Relaxed structures: Fm-3m Pt(100) on P-43m Cu3TaS4(100)

8 cells of Pt(100) on 2 of Cu3TaS4(100), with [010] along [011]; the film is strained by −2.1% and −2.1% in the plane and +3.2% along its normal. The learned potential PET-MAD placed the film on the substrate, for up to three pairs of terminations. DFT then relaxed up to 6 Å on each side of the interface, with the rest of the substrate held and the rest of the film rigid, and the same atoms of each slab alone.

The interface (Cu24Pt48S32Ta8), relaxed in r2SCAN+rVV10:
112
Lattice="5.4481 5.4481 0 -5.4481 5.4481 0 0 0 46.08" pbc="T T F"
Cu 2.723 2.725 6.788
S -1.34 4.108 7.946
S 1.344 6.791 7.942
S -1.38 9.514 7.948
S 1.382 1.383 7.951
Ta -2.722 2.724 9.13
Ta 2.726 2.725 9.32
Cu 0.003 2.796 9.28
Cu 2.644 5.447 9.28
Cu -2.652 5.451 9.279
Cu 0 8.092 9.281
S 4.034 6.858 10.524
S 1.412 9.481 10.525
S 1.392 4.053 10.64
S -1.396 6.84 10.641
Cu 2.724 8.171 11.932
Cu 2.723 2.724 12.01
S 1.391 1.391 13.359
S -1.391 4.057 13.359
S 4.057 4.057 13.359
S 1.391 6.839 13.359
Ta -2.724 2.724 14.692
Cu 0 2.724 14.692
Ta 2.724 2.724 14.692
Cu -2.724 5.448 14.692
Cu 2.724 5.448 14.692
Cu 0 8.172 14.692
S -1.391 1.391 16.025
S -4.057 4.057 16.025
S 1.391 4.057 16.025
S -1.391 6.839 16.025
Cu -2.724 2.724 17.416
Cu 2.724 2.724 17.416
S 1.391 1.391 18.807
S -1.391 4.057 18.807
S 4.057 4.057 18.807
S 1.391 6.839 18.807
Ta -2.724 2.724 20.14
Cu 0 2.724 20.14
Ta 2.724 2.724 20.14
Cu -2.724 5.448 20.14
Cu 2.724 5.448 20.14
Cu 0 8.172 20.14
S -1.391 1.391 21.473
S -4.057 4.057 21.473
S 1.391 4.057 21.473
S -1.391 6.839 21.473
Cu -2.723 2.724 22.799
Cu -2.722 8.171 22.922
S -1.365 4.073 24.134
S 1.376 6.813 24.135
S -4.009 6.876 24.321
S -1.427 9.457 24.321
Ta -2.717 2.718 25.437
Cu 0.002 2.781 25.499
Cu -2.657 5.438 25.502
Cu 2.669 5.447 25.499
Cu 0.011 8.105 25.501
Ta -2.718 8.167 25.773
S -1.336 1.338 26.747
S -4.095 4.095 26.752
S 1.256 4.194 26.826
S -1.243 6.692 26.827
Cu -2.709 2.713 27.974
Pt 1.339 4.113 29.098
Pt -1.309 6.76 29.099
Pt -1.198 1.201 29.167
Pt -4.22 4.224 29.166
Pt -3.989 6.881 29.357
Pt -1.429 9.441 29.358
Pt -1.32 4.102 29.484
Pt 1.349 6.771 29.484
Pt -2.709 2.712 31.312
Pt 0.039 2.704 31.307
Pt -5.433 5.436 31.292
Pt 2.747 5.412 31.307
Pt -2.717 5.46 31.307
Pt -2.709 8.16 31.309
Pt -0.009 8.168 31.307
Pt 0.015 5.436 31.364
Pt -1.343 1.346 33.332
Pt -4.074 4.078 33.332
Pt -1.353 4.067 33.302
Pt 1.376 4.076 33.35
Pt -4.069 6.8 33.304
Pt -1.345 6.796 33.35
Pt 1.384 6.805 33.302
Pt -1.348 9.52 33.304
Pt -2.708 2.712 35.322
Pt 0.016 2.712 35.322
Pt -5.432 5.436 35.322
Pt -2.708 5.436 35.322
Pt 0.016 5.436 35.322
Pt 2.74 5.436 35.322
Pt -2.708 8.16 35.322
Pt 0.016 8.16 35.322
Pt -1.347 1.349 37.345
Pt -4.071 4.073 37.345
Pt -1.347 4.073 37.345
Pt 1.377 4.073 37.345
Pt -4.071 6.797 37.345
Pt -1.347 6.797 37.345
Pt 1.377 6.797 37.345
Pt -1.347 9.521 37.345
Pt -2.709 2.714 39.319
Pt 0.015 2.713 39.319
Pt -5.433 5.438 39.319
Pt -2.709 5.438 39.319
Pt 0.015 5.438 39.319
Pt 2.739 5.438 39.319
Pt -2.709 8.162 39.319
Pt 0.015 8.162 39.319

The strained slab of Fm-3m Pt(100) alone (Pt48), relaxed in r2SCAN+rVV10:
48
Lattice="5.4481 5.4481 0 -5.4481 5.4481 0 0 0 23.04" pbc="T T F"
Pt -1.342 1.345 6.548
Pt -4.067 4.069 6.548
Pt -1.343 4.069 6.548
Pt 1.381 4.069 6.548
Pt -4.066 6.793 6.548
Pt -1.342 6.793 6.548
Pt 1.382 6.793 6.548
Pt -1.343 9.517 6.548
Pt -2.704 2.706 8.514
Pt 0.02 2.705 8.514
Pt -5.428 5.43 8.514
Pt -2.704 5.43 8.514
Pt 0.02 5.43 8.514
Pt 2.744 5.429 8.514
Pt -2.704 8.153 8.514
Pt 0.02 8.153 8.514
Pt -1.342 1.342 10.52
Pt -4.066 4.065 10.52
Pt -1.342 4.066 10.52
Pt 1.382 4.066 10.52
Pt -4.066 6.79 10.52
Pt -1.342 6.79 10.52
Pt 1.382 6.79 10.52
Pt -1.342 9.514 10.521
Pt 0.02 2.702 12.527
Pt -2.704 5.426 12.527
Pt 0.02 5.426 12.527
Pt 2.744 5.426 12.527
Pt -2.704 8.15 12.527
Pt 0.02 8.15 12.527
Pt 2.744 8.15 12.527
Pt 0.02 10.874 12.527
Pt -1.343 4.064 14.55
Pt 1.381 4.064 14.55
Pt -4.067 6.788 14.55
Pt -1.343 6.788 14.55
Pt 1.381 6.788 14.55
Pt 4.105 6.788 14.55
Pt -1.343 9.512 14.55
Pt 1.381 9.512 14.55
Pt -2.705 2.704 16.524
Pt 0.019 2.704 16.524
Pt -5.429 5.428 16.524
Pt -2.705 5.428 16.524
Pt 0.019 5.428 16.524
Pt 2.743 5.428 16.524
Pt -2.705 8.152 16.524
Pt 0.019 8.152 16.524
